Relaxed point defects in Zn3In2S6 (P3m1)

Each is one defect in a periodic cell, named by the atoms that it adds and removes. Nearby atoms may have rearranged, and its site needn't be the most stable one. Unless it was free, the lattice is the bulk crystal's, which may come from another functional.

One S vacancy (In14S41Zn21), loosely relaxed in r2SCAN+rVV10:
76
Lattice="7.7177 6.6837 0 -1.9294 10.0256 0 0 0 18.1567" pbc="T T T"
Zn 3.979 13.326 0.042
Zn 3.674 6.789 0.071
Zn 1.882 9.856 0.09
Zn -0.007 6.673 0.151
S 5.753 5.579 0.68
S 1.962 12.248 0.725
S 1.898 5.585 0.938
S 3.837 8.913 0.87
S 5.794 12.299 0.943
S -0.01 8.897 0.962
In 0.17 2.29 1.941
In 5.967 5.562 3.145
In 1.938 12.261 3.219
S 3.794 6.709 3.595
S 0.039 6.738 3.748
S 2.019 9.867 3.7
S 5.907 9.979 3.652
S -0.068 0.373 3.954
S 1.733 3.082 4.006
S 3.761 13.465 4.287
In 1.98 5.418 4.623
In 5.858 12.172 4.633
In 4.073 8.864 4.748
In -0.084 9.063 4.657
S 5.817 5.585 6.926
S 1.929 12.257 6.918
S 0.003 2.227 6.966
S 1.953 5.54 7.101
S -0.006 8.937 7.129
S 5.778 12.229 7.12
S 3.88 8.903 7.183
Zn 3.728 13.455 7.727
Zn 1.923 3.157 7.77
Zn 3.983 6.588 7.801
Zn 0.002 6.679 7.791
Zn 7.58 6.78 7.783
Zn 1.929 10.174 7.791
Zn 5.942 9.965 7.86
S 1.923 3.337 10.115
S 0 6.683 10.106
S 3.847 6.673 10.122
S 7.715 6.682 10.125
S 1.929 10.029 10.113
S 3.853 13.372 10.084
S 5.777 10.025 10.165
Zn 0.006 2.219 10.842
Zn 1.923 5.545 10.832
Zn 5.794 5.557 10.825
Zn 0.003 8.918 10.823
Zn 3.843 8.897 10.835
Zn 1.931 12.27 10.817
Zn 5.773 12.267 10.822
S 5.779 5.569 13.15
S -0.002 8.896 13.14
S 1.932 12.255 13.141
S 5.777 12.262 13.137
S -0.01 2.236 13.171
S 1.911 5.578 13.151
S 3.824 8.911 13.154
In -0.013 4.492 14.531
In 3.84 4.456 14.506
In 5.746 7.801 14.503
In 0.014 11.121 14.485
In 3.862 11.135 14.523
In 5.788 14.476 14.513
In 1.909 7.795 14.571
S 1.902 3.317 15.906
S -0.019 6.695 15.949
S 3.85 6.663 15.913
S 7.706 6.719 15.887
S 1.919 10.041 15.92
S 5.81 10.022 15.922
S 3.851 13.369 15.902
Zn 2.222 3.63 18.106
Zn -1.82 9.565 18.059
Zn 5.303 10.333 18.113

One S vacancy (In14S41Zn21, charge -2), relaxed in r2SCAN+rVV10:
76
Lattice="7.7177 6.6837 0 -1.9294 10.0256 0 0 0 18.1567" pbc="T T T"
Zn 4.005 6.625 0.038
Zn -0.009 6.849 0.016
Zn 1.787 3.202 0.061
Zn 5.875 9.91 0.061
Zn 1.783 9.953 0.086
Zn 3.803 13.528 0.061
Zn 7.708 6.679 0.153
S 1.926 5.544 0.624
S 5.78 12.252 0.611
S 3.826 8.893 0.733
S 1.918 12.242 0.775
S -0.035 2.192 0.988
S 5.814 5.592 0.96
S -0.047 8.902 0.959
In 1.98 5.428 3.073
In 5.759 12.401 3.054
In 3.744 8.784 3.237
In 1.877 12.204 3.316
S 1.702 9.897 4.015
S 3.828 13.508 4.024
S 1.791 3.237 4.14
S 3.891 6.536 4.1
S 5.425 10.258 4.181
S 0.052 6.261 4.287
In 6.413 5.974 4.485
In 7.31 8.643 4.486
In -0.479 8.697 4.668
S 1.974 12.276 6.926
S 1.981 5.605 7.036
S 5.859 5.617 7.005
S 3.915 8.922 6.972
S 5.85 12.291 7.043
S 0.026 2.264 7.054
S 0.059 8.907 7.167
Zn 2.057 3.41 7.647
Zn 2.072 10.106 7.644
Zn 3.897 13.312 7.632
Zn 3.837 6.762 7.69
Zn 5.733 10.101 7.713
Zn 0.032 0.041 7.801
Zn 0.056 6.582 7.801
S 0.023 0.025 10.137
S 1.954 3.35 10.076
S 3.899 6.701 10.101
S 5.814 10.049 10.112
S 1.969 10.052 10.076
S 3.867 13.396 10.067
S 0.027 6.707 10.172
Zn 0.032 2.27 10.782
Zn 1.973 5.572 10.758
Zn 5.804 5.568 10.785
Zn 0.057 8.948 10.776
Zn 3.887 8.927 10.768
Zn 1.954 12.271 10.769
Zn 5.79 12.279 10.769
S 0.013 2.233 13.134
S 1.948 5.57 13.133
S 5.807 5.579 13.134
S 0.01 8.937 13.135
S 3.877 8.921 13.137
S 1.933 12.255 13.138
S 5.783 12.269 13.144
In 0.007 4.455 14.487
In 3.871 4.457 14.496
In 1.944 7.814 14.483
In 5.813 7.797 14.519
In 0.001 11.139 14.532
In 3.861 11.146 14.513
In 5.797 14.507 14.517
S 1.93 3.336 15.916
S 0.022 6.691 15.88
S 3.872 6.685 15.897
S -1.919 10.032 15.945
S 1.939 10.024 15.927
S 5.798 10.024 15.913
S 3.852 13.38 15.914

One S vacancy (In14S41Zn21, charge -1, atomic moments summing to 0.6 μB), relaxed in r2SCAN+rVV10:
76
Lattice="7.7177 6.6837 0 -1.9294 10.0256 0 0 0 18.1567" pbc="T T T"
Zn 1.783 3.214 0.038
Zn 4.021 6.612 0.029
Zn 0.006 6.872 0.026
Zn 5.922 9.934 0.038
Zn 3.852 13.566 0.035
Zn 1.78 9.953 0.06
Zn 0 0.013 0.159
S 1.936 5.552 0.64
S 5.797 12.265 0.628
S 3.845 8.905 0.692
S 1.94 12.263 0.725
S -0.018 2.203 1.022
S 5.825 5.604 1.004
S -0.029 8.924 1.019
In 1.942 5.475 3.077
In 5.794 12.363 3.064
In 3.779 8.816 3.152
In 1.888 12.284 3.204
S 3.878 13.453 4.104
S 1.842 3.283 4.18
S 3.817 6.614 4.171
S 1.884 10.044 4.151
S 5.518 10.191 4.179
S 0.04 6.431 4.269
In -0.289 1.951 4.532
In 6.263 5.919 4.499
In -0.35 8.907 4.531
S 0.018 2.227 7.046
S 1.956 5.573 7.015
S 5.842 5.594 7.007
S 3.889 8.9 6.981
S 1.953 12.259 6.951
S 5.83 12.265 7.004
S 0.02 8.903 7.072
Zn 2.066 3.401 7.703
Zn 3.792 6.74 7.708
Zn 2.043 10.087 7.67
Zn 5.703 10.089 7.71
Zn 3.884 13.271 7.655
Zn 0.03 6.566 7.765
Zn -1.903 10.029 7.809
S 1.924 3.325 10.097
S 0.014 6.695 10.135
S 3.883 6.674 10.097
S -1.921 10.028 10.127
S 1.94 10.02 10.076
S 5.797 10.027 10.098
S 3.86 13.375 10.071
Zn -0.003 2.239 10.802
Zn 1.952 5.554 10.762
Zn 5.793 5.551 10.791
Zn 0.031 8.919 10.795
Zn 3.869 8.902 10.767
Zn 1.94 12.247 10.764
Zn 5.791 12.258 10.768
S 0 2.218 13.144
S 1.934 5.566 13.133
S 5.803 5.574 13.137
S -0.002 8.924 13.141
S 3.868 8.91 13.137
S 1.924 12.244 13.134
S 5.785 12.262 13.141
In 0 4.451 14.486
In 3.867 4.45 14.48
In 1.935 7.805 14.484
In 5.807 7.786 14.524
In -0.009 11.131 14.528
In 3.858 11.14 14.496
In 5.793 14.499 14.521
S 1.924 3.336 15.908
S 0.017 6.694 15.898
S 3.868 6.672 15.9
S 1.931 10.021 15.922
S 5.795 10.024 15.908
S 3.854 13.377 15.908
S -1.921 10.024 15.963

One S vacancy (In14S41Zn21, charge +2), loosely relaxed in r2SCAN+rVV10:
76
Lattice="7.7177 6.6837 0 -1.9294 10.0256 0 0 0 18.1567" pbc="T T T"
Zn -1.924 10.022 0.021
Zn 1.942 3.344 0.066
Zn 0.003 6.666 0.054
Zn 3.852 6.689 0.055
Zn 1.946 10.024 0.052
Zn 5.788 10.021 0.056
Zn 3.865 13.361 0.055
S 0.007 2.216 0.831
S 5.796 5.569 0.824
S 0.008 8.906 0.818
S 1.937 5.567 0.886
S 3.868 8.904 0.877
S 1.938 12.246 0.877
S 5.796 12.246 0.874
In 0 2.217 3.319
In 5.785 5.548 3.31
In 0.008 8.892 3.302
In 1.934 5.555 3.405
In 3.863 8.888 3.39
In 1.924 12.229 3.395
In 5.798 12.238 3.391
S -1.926 10.005 4.32
S 1.908 3.312 4.377
S 0.002 6.697 4.378
S 3.886 6.654 4.38
S 1.911 9.988 4.375
S 5.805 9.998 4.377
S 3.859 13.369 4.371
S 1.923 5.584 6.996
S 3.863 8.925 7.004
S 1.931 12.265 6.996
S 5.786 12.269 6.999
S 0.002 2.258 7.106
S 5.773 5.583 7.131
S 0.01 8.925 7.138
Zn 7.712 6.707 7.319
Zn 1.953 3.369 7.637
Zn -0.012 6.676 7.64
Zn 3.824 6.718 7.643
Zn 1.949 10.059 7.641
Zn 5.765 10.053 7.638
Zn 3.857 13.364 7.639
S 1.996 3.345 10.099
S -0.05 6.621 10.103
S 3.793 6.743 10.108
S 1.976 10.041 10.103
S 5.761 10.057 10.099
S 3.834 13.335 10.1
Zn 1.907 5.563 10.754
Zn 3.891 8.938 10.832
Zn 1.939 12.216 10.83
Zn 5.734 12.263 10.83
Zn 0.016 2.806 10.949
Zn 5.268 5.302 10.949
Zn 0.486 8.616 10.937
S 0.007 2.207 13.166
S 1.926 5.562 13.163
S 5.801 5.581 13.167
S -0.023 8.922 13.163
S 3.846 8.908 13.193
S 5.79 12.242 13.189
S 1.93 12.26 13.191
In 0.012 4.45 14.538
In 3.853 4.461 14.537
In 1.92 7.784 14.529
In 5.769 7.813 14.533
In 0.023 11.149 14.534
In 3.859 11.137 14.533
In 5.788 14.452 14.528
S -1.927 10.019 15.92
S 1.935 3.338 15.968
S 0.003 6.678 15.959
S 3.86 6.68 15.958
S 1.934 10.015 15.957
S 5.794 10.027 15.962
S 3.858 13.365 15.959

One S vacancy (In14S41Zn21), relaxed in HSE06:
76
Lattice="7.7177 6.6837 0 -1.9294 10.0256 0 0 0 18.1567" pbc="T T T"
Zn 1.759 3.233 0.023
Zn 4.039 6.594 0.024
Zn 0 6.894 0.022
Zn 5.937 9.909 0.022
Zn 1.762 9.953 0.031
Zn 3.876 13.563 0.023
Zn 0.001 0.004 0.171
S 1.932 5.57 0.67
S 3.842 8.904 0.688
S 5.807 12.242 0.653
S 1.937 12.274 0.682
S -0.006 2.193 1.056
S 5.828 5.588 1.057
S -0.025 8.936 1.072
In 1.918 5.554 3.087
In 3.838 8.841 3.117
In 1.898 12.32 3.111
In 5.845 12.264 3.07
S 1.94 3.363 4.193
S 0.004 6.585 4.227
S 3.792 6.675 4.215
S 5.692 10.047 4.153
S 2.001 10.126 4.173
S 3.919 13.299 4.152
In -0.057 1.893 4.514
In 6.091 5.731 4.508
In -0.222 9.06 4.502
S 0.003 2.203 6.997
S 1.931 5.572 6.983
S 5.808 5.586 6.998
S -0.029 8.923 6.994
S 3.848 8.908 6.96
S 5.8 12.249 6.962
S 1.934 12.267 6.956
Zn 2.062 3.413 7.735
Zn -0.006 6.534 7.745
Zn 3.74 6.763 7.737
Zn 2.038 10.11 7.714
Zn 5.664 10.083 7.711
Zn 3.872 13.234 7.714
Zn 7.707 6.688 7.797
S 1.909 3.334 10.101
S -0.003 6.701 10.106
S 3.869 6.675 10.103
S 7.713 6.682 10.112
S 1.921 10.02 10.088
S 5.787 10.024 10.089
S 3.851 13.37 10.092
Zn -0.013 2.236 10.802
Zn 1.929 5.566 10.767
Zn 5.781 5.553 10.8
Zn 0.011 8.913 10.804
Zn 3.861 8.906 10.774
Zn 1.922 12.249 10.774
Zn 5.786 12.255 10.775
S -0.008 2.214 13.158
S 1.926 5.57 13.155
S 5.799 5.574 13.157
S -0.013 8.924 13.159
S 3.863 8.91 13.163
S 1.916 12.248 13.163
S 5.785 12.262 13.165
In -0.005 4.45 14.485
In 3.865 4.454 14.483
In 1.927 7.806 14.485
In 5.804 7.784 14.527
In -0.02 11.132 14.531
In 3.856 11.141 14.493
In 5.791 14.502 14.527
S 1.916 3.341 15.894
S 0.012 6.701 15.893
S 3.87 6.669 15.894
S 1.922 10.019 15.9
S 5.797 10.018 15.893
S 3.86 13.379 15.895
S -1.925 10.022 15.967

One S vacancy (In14S41Zn21, charge -1, atomic moments summing to 0.6 μB), relaxed in HSE06:
76
Lattice="7.7177 6.6837 0 -1.9294 10.0256 0 0 0 18.1567" pbc="T T T"
Zn 1.769 3.208 0.032
Zn 4.017 6.592 0.023
Zn -0.001 6.863 0.012
Zn 5.906 9.9 0.028
Zn 1.768 9.951 0.043
Zn 3.839 13.533 0.026
Zn 5.783 16.698 0.146
S 5.791 12.24 0.626
S 1.928 5.544 0.653
S 3.831 8.891 0.701
S 1.929 12.253 0.744
S -0.024 2.18 1.01
S 5.822 5.579 0.99
S -0.035 8.91 1.003
In 5.796 12.348 3.046
In 1.952 5.471 3.082
In 3.785 8.805 3.155
In 1.892 12.271 3.22
S 1.839 3.276 4.15
S 3.841 6.601 4.139
S 1.874 10.02 4.112
S 3.89 13.449 4.072
S 0.037 6.418 4.24
S 5.527 10.176 4.151
In -0.287 1.949 4.545
In 6.274 5.903 4.516
In -0.333 8.878 4.573
S 1.962 12.282 6.943
S 0.022 2.242 7.041
S 1.964 5.594 7.008
S 5.843 5.609 7.006
S 3.895 8.92 6.973
S 5.83 12.275 6.999
S 0.025 8.92 7.078
Zn 2.075 3.422 7.709
Zn 3.792 6.767 7.727
Zn 2.065 10.117 7.681
Zn 5.703 10.105 7.73
Zn 3.893 13.284 7.677
Zn 0.023 0.023 7.805
Zn 0.03 6.568 7.767
S 0.021 0.02 10.132
S 1.939 3.345 10.095
S 0.021 6.708 10.135
S 3.892 6.693 10.108
S 1.952 10.041 10.082
S 5.808 10.045 10.113
S 3.87 13.391 10.083
Zn 0.016 2.259 10.797
Zn 1.959 5.573 10.763
Zn 5.804 5.569 10.792
Zn 0.044 8.933 10.79
Zn 3.88 8.923 10.771
Zn 1.949 12.264 10.768
Zn 5.796 12.278 10.776
S 1.939 5.57 13.149
S 0.006 2.224 13.156
S 5.807 5.576 13.15
S 0.005 8.927 13.151
S 3.872 8.914 13.155
S 1.929 12.253 13.153
S 5.791 12.267 13.163
In 0.006 4.451 14.487
In 3.872 4.456 14.482
In 1.939 7.808 14.482
In 5.811 7.787 14.518
In -0.003 11.133 14.525
In 3.862 11.141 14.495
In 5.799 14.504 14.519
S 1.93 3.333 15.892
S 0.02 6.693 15.875
S 3.87 6.675 15.883
S -1.917 10.025 15.934
S 1.934 10.023 15.899
S 5.798 10.018 15.886
S 3.857 13.375 15.885

One S vacancy (In14S41Zn21, charge -2), relaxed in HSE06:
76
Lattice="7.7177 6.6837 0 -1.9294 10.0256 0 0 0 18.1567" pbc="T T T"
Zn 1.789 3.207 0.049
Zn 4.001 6.618 0.037
Zn -0.008 6.843 0.014
Zn 5.879 9.909 0.044
Zn 3.807 13.517 0.046
Zn 7.708 6.675 0.137
Zn 1.78 9.96 0.064
S 1.925 5.542 0.643
S 5.778 12.247 0.622
S 3.825 8.895 0.736
S 1.918 12.242 0.787
S 5.817 5.585 0.949
S -0.032 2.185 0.976
S -0.046 8.903 0.952
In 1.981 5.424 3.086
In 5.755 12.399 3.055
In 3.746 8.785 3.229
In 1.875 12.205 3.322
S 1.709 9.899 3.997
S 3.83 13.519 3.993
S 1.781 3.23 4.116
S 3.903 6.536 4.066
S 5.418 10.259 4.17
S 0.049 6.271 4.263
In 6.419 5.979 4.515
In 7.294 8.656 4.52
In -0.466 8.7 4.653
S 1.974 12.281 6.93
S 1.978 5.604 7.035
S 5.864 5.626 7.013
S 3.915 8.924 6.985
S 5.845 12.288 7.037
S 0.028 2.268 7.065
S 0.06 8.91 7.154
Zn 3.899 13.316 7.639
Zn 2.06 3.412 7.667
Zn 3.829 6.76 7.71
Zn 2.071 10.11 7.661
Zn 5.733 10.105 7.734
Zn 0.047 0.044 7.803
Zn 0.049 6.586 7.791
S 0.028 0.027 10.146
S 1.953 3.345 10.09
S 3.9 6.697 10.113
S 5.811 10.05 10.131
S 1.965 10.051 10.089
S 3.871 13.401 10.075
S 0.028 6.704 10.172
Zn 0.029 2.269 10.793
Zn 1.973 5.567 10.761
Zn 5.81 5.574 10.793
Zn 0.056 8.94 10.783
Zn 3.884 8.925 10.772
Zn 1.958 12.271 10.769
Zn 5.79 12.283 10.774
S 1.946 5.57 13.15
S 0.008 2.234 13.157
S 5.804 5.577 13.155
S 0.011 8.931 13.153
S 3.872 8.918 13.156
S 1.932 12.256 13.153
S 5.786 12.27 13.163
In 0.007 4.455 14.49
In 3.87 4.457 14.495
In 1.942 7.811 14.486
In 5.809 7.795 14.52
In 0.001 11.139 14.526
In 3.861 11.146 14.506
In 5.798 14.503 14.519
S 1.933 3.335 15.896
S 0.021 6.688 15.867
S 3.868 6.683 15.883
S -1.918 10.03 15.917
S 1.938 10.028 15.901
S 5.794 10.025 15.889
S 3.852 13.376 15.891

Zr in place of one In atom (In13S42Zn21Zr, charge +1), loosely relaxed in r2SCAN+rVV10:
77
Lattice="7.7177 6.6837 0 -1.9294 10.0256 0 0 0 18.1567" pbc="T T T"
Zn -0.142 6.54 0.008
Zn 4.039 13.35 0.014
Zn 3.845 6.855 0.068
Zn 5.776 10.004 0.219
S 0 8.896 0.49
S 1.957 12.258 0.503
S 1.925 5.548 0.725
S 5.808 5.6 0.729
S 0 2.252 0.9
S 3.842 8.919 1.028
S 5.779 12.26 1.047
In -0.088 8.828 2.875
In 1.976 12.342 2.896
In 1.849 5.438 3.181
In 5.871 5.717 3.189
S 6.047 9.785 3.845
S 0.149 0.197 3.932
S 1.812 3.1 3.897
S 1.746 10.126 4.038
In 5.768 12.126 4.112
S 3.807 6.508 4.233
S 0.11 6.804 4.242
S 3.714 13.47 4.197
In 3.924 8.952 4.54
Zr -0.138 11.232 5.781
S 1.897 5.58 6.898
S 5.767 5.638 6.909
S 5.75 12.29 6.853
S -0.071 9.043 7
S 1.796 12.249 6.997
S -0.013 2.247 7.053
S 3.792 8.925 7.058
Zn 0.018 6.558 7.715
Zn 3.815 6.567 7.728
Zn 5.669 10.149 7.724
Zn 3.935 13.533 7.699
Zn 1.897 3.543 7.883
Zn 7.535 6.644 7.9
Zn 1.893 10.043 7.877
S -0.057 6.718 10.031
S 5.749 10.051 10.03
S 3.816 13.381 10.019
S 3.814 6.701 10.064
S 1.9 10.039 10.147
S 1.894 3.374 10.155
S 7.667 6.711 10.166
Zn -0.055 2.268 10.824
Zn 1.883 5.63 10.826
Zn 5.717 5.57 10.824
Zn -0.046 8.919 10.826
Zn 3.852 8.901 10.822
Zn 1.919 12.283 10.826
Zn 5.744 12.274 10.778
S -0.059 2.259 13.124
S 1.886 5.597 13.133
S 5.745 5.6 13.13
S -0.021 8.913 13.127
S 3.854 8.924 13.124
S 1.933 12.27 13.13
S 5.758 12.259 13.092
In -0.031 11.166 14.449
In -0.057 4.46 14.514
In 3.843 4.483 14.487
In 1.922 7.801 14.496
In 5.752 7.845 14.549
In 3.871 11.143 14.52
In 5.758 14.483 14.46
S 1.919 3.36 15.84
S 7.699 6.695 15.844
S 1.913 10.031 15.846
S -0.033 6.671 15.882
S 3.836 6.694 15.928
S 3.874 13.394 15.888
S 5.752 10.059 15.975
Zn -0.031 0.222 18.112
Zn 1.761 3.273 18.108
Zn 2.118 9.911 18.11

Zr in place of one In atom (In13S42Zn21Zr, charge -1), loosely relaxed in r2SCAN+rVV10:
77
Lattice="7.7177 6.6837 0 -1.9294 10.0256 0 0 0 18.1567" pbc="T T T"
Zn 7.545 6.802 0.036
Zn 5.759 9.873 0.076
Zn 3.843 6.699 0.246
S 0.008 8.903 0.475
S 1.916 12.3 0.47
S 5.769 12.254 0.645
S -0.011 2.248 0.796
S 1.921 5.548 0.935
S 3.848 8.935 0.936
S 5.807 5.59 0.951
In 0.018 8.823 2.884
In 1.829 12.517 2.867
In 5.717 12.045 3.099
S 0.301 0.393 3.756
S 3.773 6.706 3.754
S 1.657 3.137 3.879
S 1.827 10.177 3.942
S 6.16 9.865 3.95
In 6.007 5.639 4.238
S -0.412 6.875 4.247
S 3.757 13.121 4.173
In 1.73 5.534 4.497
In 3.998 9.045 4.51
Zr -0.119 11.234 5.532
S 5.76 12.267 6.91
S 5.769 5.578 6.958
S -0.032 9.014 6.983
S 1.832 12.243 7.003
S 0.023 2.196 7.053
S 1.874 5.596 7.089
S 3.825 8.95 7.059
Zn -0.13 6.689 7.711
Zn 3.858 6.689 7.702
Zn 5.771 10.135 7.697
Zn 3.888 13.358 7.652
Zn 7.642 6.645 7.848
Zn 1.911 3.383 7.864
Zn 1.88 10.052 7.85
S 3.835 6.696 10.042
S 5.772 10.029 10.045
S 3.817 13.377 10.018
S -0.037 6.716 10.05
S 7.675 6.676 10.141
S 1.917 10.032 10.144
S 1.905 3.363 10.152
Zn -0.036 2.238 10.82
Zn 5.726 5.549 10.813
Zn 1.897 5.616 10.791
Zn -0.019 8.912 10.833
Zn 3.87 8.902 10.812
Zn 1.93 12.277 10.826
Zn 5.75 12.264 10.757
S -0.053 2.219 13.116
S 1.908 5.594 13.096
S 5.742 5.587 13.11
S -0.005 8.909 13.13
S 3.851 8.891 13.11
S 1.915 12.277 13.124
S 5.767 12.266 13.073
In -0.029 4.45 14.465
In 3.838 4.497 14.519
In 1.94 7.773 14.527
In 3.858 11.134 14.46
In -0.035 11.153 14.484
In 5.763 14.493 14.462
In 5.743 7.797 14.562
S 1.908 3.364 15.832
S -0.023 6.66 15.844
S 1.924 10.036 15.826
S 3.863 13.377 15.84
S 7.696 6.67 15.865
S 5.756 10.047 15.877
S 3.842 6.682 15.962
Zn 1.725 3.461 18.143
Zn 2.098 9.962 18.113
Zn 3.903 13.57 18.133
Zn 0.121 6.56 18.153

Zr in place of one In atom (In13S42Zn21Zr, atomic moments summing to 0.7 μB), loosely relaxed in r2SCAN+rVV10:
77
Lattice="7.7177 6.6837 0 -1.9294 10.0256 0 0 0 18.1567" pbc="T T T"
Zn 7.533 6.805 0.034
Zn 5.766 9.861 0.064
Zn 3.842 6.701 0.233
S 0.001 8.912 0.47
S 1.923 12.303 0.458
S 5.784 12.26 0.631
S -0.006 2.244 0.816
S 1.926 5.55 0.949
S 5.806 5.584 0.994
S 3.851 8.938 0.951
In 1.886 12.548 2.829
In -0.012 8.808 2.852
In 5.807 12.033 3.061
S 3.782 6.741 3.696
S 0.174 0.251 3.804
S 1.716 3.157 3.878
S 1.769 10.21 3.928
S 6.144 9.858 3.969
S -0.234 6.799 4.211
S 3.835 13.157 4.162
In 5.912 5.601 4.272
In 1.848 5.497 4.542
In 3.959 9.107 4.497
Zr -0.13 11.192 5.58
S 5.758 5.589 6.907
S 5.747 12.269 6.873
S 3.801 8.947 7.026
S -0.043 8.997 6.993
S 1.817 12.248 6.999
S -0.007 2.208 7.066
S 1.885 5.587 7.061
Zn -0.148 6.658 7.718
Zn 3.859 6.699 7.72
Zn 5.728 10.156 7.711
Zn 3.901 13.358 7.667
Zn 1.892 3.361 7.885
Zn 7.635 6.658 7.859
Zn 1.867 10.054 7.868
S -0.03 6.71 10.039
S 3.829 6.696 10.033
S 5.75 10.033 10.036
S 3.813 13.388 10.004
S 7.664 6.68 10.134
S 1.906 10.036 10.144
S 1.891 3.366 10.157
Zn -0.062 2.246 10.822
Zn 1.9 5.614 10.819
Zn 5.722 5.554 10.825
Zn -0.032 8.911 10.835
Zn 3.854 8.902 10.823
Zn 1.926 12.283 10.827
Zn 5.748 12.267 10.756
S -0.05 2.225 13.112
S 1.918 5.599 13.109
S 5.739 5.593 13.113
S -0.011 8.917 13.126
S 3.851 8.891 13.115
S 1.917 12.28 13.121
S 5.767 12.269 13.067
In -0.026 4.453 14.462
In 3.843 4.495 14.527
In 1.939 7.783 14.526
In 3.857 11.14 14.46
In -0.035 11.159 14.484
In 5.764 14.5 14.461
In 5.75 7.802 14.561
S 1.906 3.367 15.84
S -0.019 6.667 15.844
S 1.924 10.041 15.832
S 3.871 13.387 15.849
S 7.695 6.676 15.871
S 5.759 10.051 15.879
S 3.845 6.685 15.966
Zn 1.721 3.462 18.144
Zn 0.139 6.564 18.138
Zn 2.106 9.959 18.113
Zn 3.908 13.578 18.136

Zr in place of one In atom (In13S42Zn21Zr, charge +1), loosely relaxed in HSE06:
77
Lattice="7.7177 6.6837 0 -1.9294 10.0256 0 0 0 18.1567" pbc="T T T"
Zn -0.129 6.534 0.006
Zn 3.849 6.85 0.043
Zn 4.044 13.349 0.008
Zn 5.772 10.006 0.236
S 0.001 8.888 0.511
S 1.964 12.259 0.522
S 1.936 5.542 0.747
S 5.806 5.6 0.748
S -0.003 2.248 0.915
S 3.838 8.912 1.025
S 5.783 12.262 1.057
In -0.073 8.829 2.889
In 1.978 12.334 2.907
In 1.859 5.43 3.199
In 5.871 5.728 3.199
S 6.017 9.795 3.831
S 0.161 0.196 3.921
S 1.808 3.084 3.881
S 1.75 10.127 4.049
In 5.769 12.129 4.115
S 3.809 6.529 4.22
S 0.112 6.795 4.229
S 3.724 13.473 4.182
In 3.924 8.96 4.551
Zr -0.135 11.234 5.777
S 5.743 12.292 6.849
S 1.888 5.597 6.89
S 5.743 5.632 6.893
S -0.011 2.239 7.027
S -0.068 9.05 6.972
S 1.793 12.246 6.962
S 3.795 8.925 7.053
Zn 0.008 6.563 7.724
Zn 3.807 6.564 7.746
Zn 5.67 10.153 7.738
Zn 3.929 13.538 7.704
Zn 1.895 3.547 7.85
Zn 7.523 6.63 7.863
Zn 1.894 10.047 7.855
S -0.058 6.72 10.038
S 5.757 10.057 10.045
S 3.81 13.379 10.025
S 1.891 3.377 10.132
S 3.813 6.706 10.079
S 7.665 6.706 10.143
S 1.901 10.045 10.136
Zn -0.045 2.262 10.821
Zn 1.881 5.628 10.825
Zn 5.716 5.569 10.825
Zn -0.043 8.922 10.818
Zn 3.855 8.913 10.823
Zn 1.906 12.283 10.829
Zn 5.74 12.283 10.787
S -0.051 2.257 13.141
S 1.886 5.592 13.148
S 5.749 5.596 13.148
S -0.024 8.917 13.14
S 3.855 8.926 13.143
S 5.757 12.26 13.113
S 1.927 12.269 13.15
In -0.056 4.459 14.521
In 3.843 4.478 14.491
In 1.921 7.801 14.495
In 3.872 11.141 14.526
In -0.03 11.165 14.463
In 5.759 14.483 14.467
In 5.759 7.845 14.552
S 1.918 3.361 15.834
S 7.7 6.693 15.836
S 1.916 10.027 15.834
S -0.029 6.672 15.869
S 3.839 6.693 15.897
S 3.872 13.392 15.872
S 5.758 10.055 15.963
Zn -0.032 0.213 18.125
Zn 1.761 3.27 18.122
Zn 2.114 9.917 18.118

Zr in place of one In atom (In13S42Zn21Zr, atomic moments summing to 0.7 μB), loosely relaxed in HSE06:
77
Lattice="7.7177 6.6837 0 -1.9294 10.0256 0 0 0 18.1567" pbc="T T T"
Zn 7.539 6.809 0.027
Zn 5.765 9.854 0.041
Zn 3.841 6.694 0.25
S 0 8.905 0.489
S 1.927 12.3 0.479
S 5.781 12.25 0.642
S -0.011 2.245 0.825
S 1.926 5.54 0.954
S 5.811 5.593 1.001
S 3.856 8.935 0.959
In 1.89 12.538 2.844
In -0.024 8.807 2.867
In 5.818 12.024 3.062
S 3.792 6.732 3.697
S 0.162 0.246 3.812
S 1.716 3.159 3.877
S 1.768 10.203 3.931
S 6.121 9.847 3.966
S 3.849 13.174 4.14
S -0.2 6.772 4.184
In 5.913 5.608 4.31
In 3.952 9.093 4.507
In 1.877 5.484 4.553
Zr -0.12 11.196 5.559
S 5.747 5.58 6.909
S 5.748 12.279 6.87
S -0.001 2.214 7.037
S 3.807 8.948 7.02
S -0.047 9.002 6.957
S 1.814 12.256 6.973
S 1.878 5.595 7.054
Zn -0.159 6.681 7.727
Zn 3.853 6.7 7.737
Zn 5.748 10.162 7.711
Zn 3.891 13.34 7.681
Zn 7.641 6.671 7.822
Zn 1.863 10.063 7.831
Zn 1.888 3.358 7.867
S -0.037 6.721 10.045
S 3.831 6.698 10.046
S 5.758 10.038 10.039
S 3.805 13.38 10.018
S 1.891 3.372 10.148
S 7.662 6.677 10.111
S 1.902 10.039 10.12
Zn -0.053 2.237 10.813
Zn 1.892 5.622 10.816
Zn 5.729 5.554 10.825
Zn -0.037 8.92 10.836
Zn 3.854 8.916 10.815
Zn 1.913 12.275 10.836
Zn 5.746 12.273 10.765
S -0.047 2.223 13.122
S 1.918 5.6 13.122
S 5.743 5.589 13.128
S -0.013 8.921 13.143
S 3.842 8.899 13.124
S 1.914 12.28 13.145
S 5.762 12.271 13.089
In -0.025 4.453 14.461
In 3.844 4.498 14.538
In 1.938 7.785 14.535
In 3.852 11.142 14.468
In -0.035 11.16 14.491
In 5.764 14.499 14.469
In 5.747 7.803 14.555
S 1.906 3.367 15.824
S -0.018 6.664 15.834
S 1.923 10.039 15.827
S 3.87 13.39 15.843
S 7.693 6.681 15.851
S 5.759 10.049 15.85
S 3.848 6.692 15.956
Zn 1.717 3.452 18.144
Zn 0.14 6.561 18.143
Zn 2.106 9.953 18.127
Zn 3.908 13.583 18.147
